Relaxed surfaces of B6N5O7H11 (P21)

Miller indices refer to the conventional cell with roughly a = 15.1 Å, b = 9.1 Å, c = 7.0 Å, beta = 149.5°. A slab's termination, or an adsorbate's site, needn't be the most stable one. Unless it was free, the lattice is the bulk crystal's, which may come from another functional.

A (10-1) slab (24 B, 44 H, 20 N and 28 O atoms), relaxed in r2SCAN+rVV10:
116
Lattice="9.0776 0 0 0 9.647 0 0 0 24.7313" pbc="T T F"
O 5.746 1.887 7.012
H 8.321 7.92 7.123
H 6.703 1.875 7.176
N 8.001 8.854 7.31
B 5.097 2.979 7.42
H 7.02 8.876 7.556
N 3.719 3.264 7.695
O 5.614 4.283 7.743
H 1.512 8.83 7.668
O 1.169 0.063 7.842
B 8.867 0.205 7.752
H 2.863 2.758 7.808
H 5.996 6.104 7.937
O 8.36 1.463 8.093
B 4.237 4.534 8.096
O 5.812 6.939 8.394
H 7.51 3.901 8.599
N 3.74 5.72 8.665
B 9.036 2.466 8.766
B 4.517 6.927 8.866
H 1.578 1.386 9.002
N 8.438 3.744 8.977
H 2.783 5.683 8.992
O 1.241 2.269 9.234
O 5.901 9.458 9.327
H 6.192 0.735 9.41
H 7.539 6.306 9.458
N 3.951 8.08 9.509
B 9.067 4.845 9.655
B 4.599 9.344 9.745
N 8.468 6.138 9.828
H 3.027 7.954 9.901
H 1.623 3.794 10.085
O 5.861 2.232 10.156
O 1.275 4.7 10.162
H 6.185 3.143 10.323
H 7.523 8.653 10.301
N 3.942 0.822 10.39
B 9.066 7.24 10.529
B 4.559 2.093 10.606
N 8.442 8.517 10.714
H 3.01 0.691 10.763
H 1.593 6.177 10.935
O 5.851 4.532 11.119
O 1.27 7.091 11.059
O 3.921 3.158 11.229
H 7.466 1.378 11.282
H 6.151 5.455 11.321
B 9.046 9.626 11.397
B 4.53 4.377 11.497
N 8.4 1.24 11.647
H 1.611 8.604 11.731
O 1.286 9.519 11.834
O 5.766 6.871 11.914
N 3.856 5.458 12.146
H 6.144 7.751 12.104
H 7.464 3.8 12.23
B 9.015 2.34 12.339
B 4.477 6.739 12.392
H 2.926 5.279 12.501
H 1.605 1.329 12.627
N 8.395 3.621 12.585
O 1.228 2.208 12.817
O 5.825 9.207 12.897
H 6.15 0.475 13
N 3.861 7.839 13.084
B 9.069 4.702 13.235
B 4.507 9.1 13.334
H 1.612 3.624 13.41
H 2.927 7.701 13.449
O 8.46 5.921 13.502
O 1.312 4.547 13.612
O 5.808 1.988 13.673
H 6.131 2.903 13.797
N 3.903 0.562 14.017
H 7.549 8.388 13.968
B 0.02 6.987 14.125
B 4.528 1.839 14.202
N 8.481 8.257 14.341
H 2.984 0.427 14.43
H 1.646 5.936 14.408
O 5.813 4.379 14.57
H 6.162 5.286 14.646
O 1.322 6.847 14.575
H 7.566 1.125 14.831
N 3.93 2.941 14.904
B 0.06 9.382 14.986
B 4.528 4.234 15.077
N 8.49 0.999 15.222
H 3 2.773 15.273
H 1.653 8.344 15.321
O 1.362 9.269 15.405
O 5.78 6.81 15.498
H 7.322 3.396 15.74
H 6.116 7.693 15.729
N 3.899 5.335 15.754
B 9.056 2.152 15.865
B 4.498 6.613 15.965
N 8.279 3.359 16.066
H 2.971 5.178 16.133
O 1.274 2.14 16.337
B 8.776 4.545 16.636
O 3.821 7.616 16.638
H 1.457 2.975 16.794
H 7.401 6.321 16.923
O 5.707 9.017 16.889
O 1.075 4.797 16.988
N 8.258 5.815 17.036
B 4.328 8.874 16.98
H 6.051 0.249 17.063
H 2.481 0.204 17.176
B 0.558 6.1 17.311
N 3.462 0.225 17.421
H 3.782 1.159 17.609
H 2.164 7.205 17.555
O 1.207 7.192 17.719
